Relaxed crystal structures

ZrNi15Sn4 (P4/mmm), relaxed in r2SCAN:
{"group": "P4/mmm", "cell": {"a": 3.701, "c": 18.375}, "sites": [["Zr", "1a", 0, 0, 0], ["Ni", "1c", 0.5, 0.5, 0], ["Ni", "2e", 0, 0.5, 0.5], ["Ni", "2h", 0.5, 0.5, 0.2011], ["Ni", "2h", 0.5, 0.5, 0.3999], ["Ni", "4i", 0, 0.5, 0.1008], ["Ni", "4i", 0, 0.5, 0.3003], ["Sn", "2g", 0, 0, 0.2007], ["Sn", "2g", 0, 0, 0.4004]]}
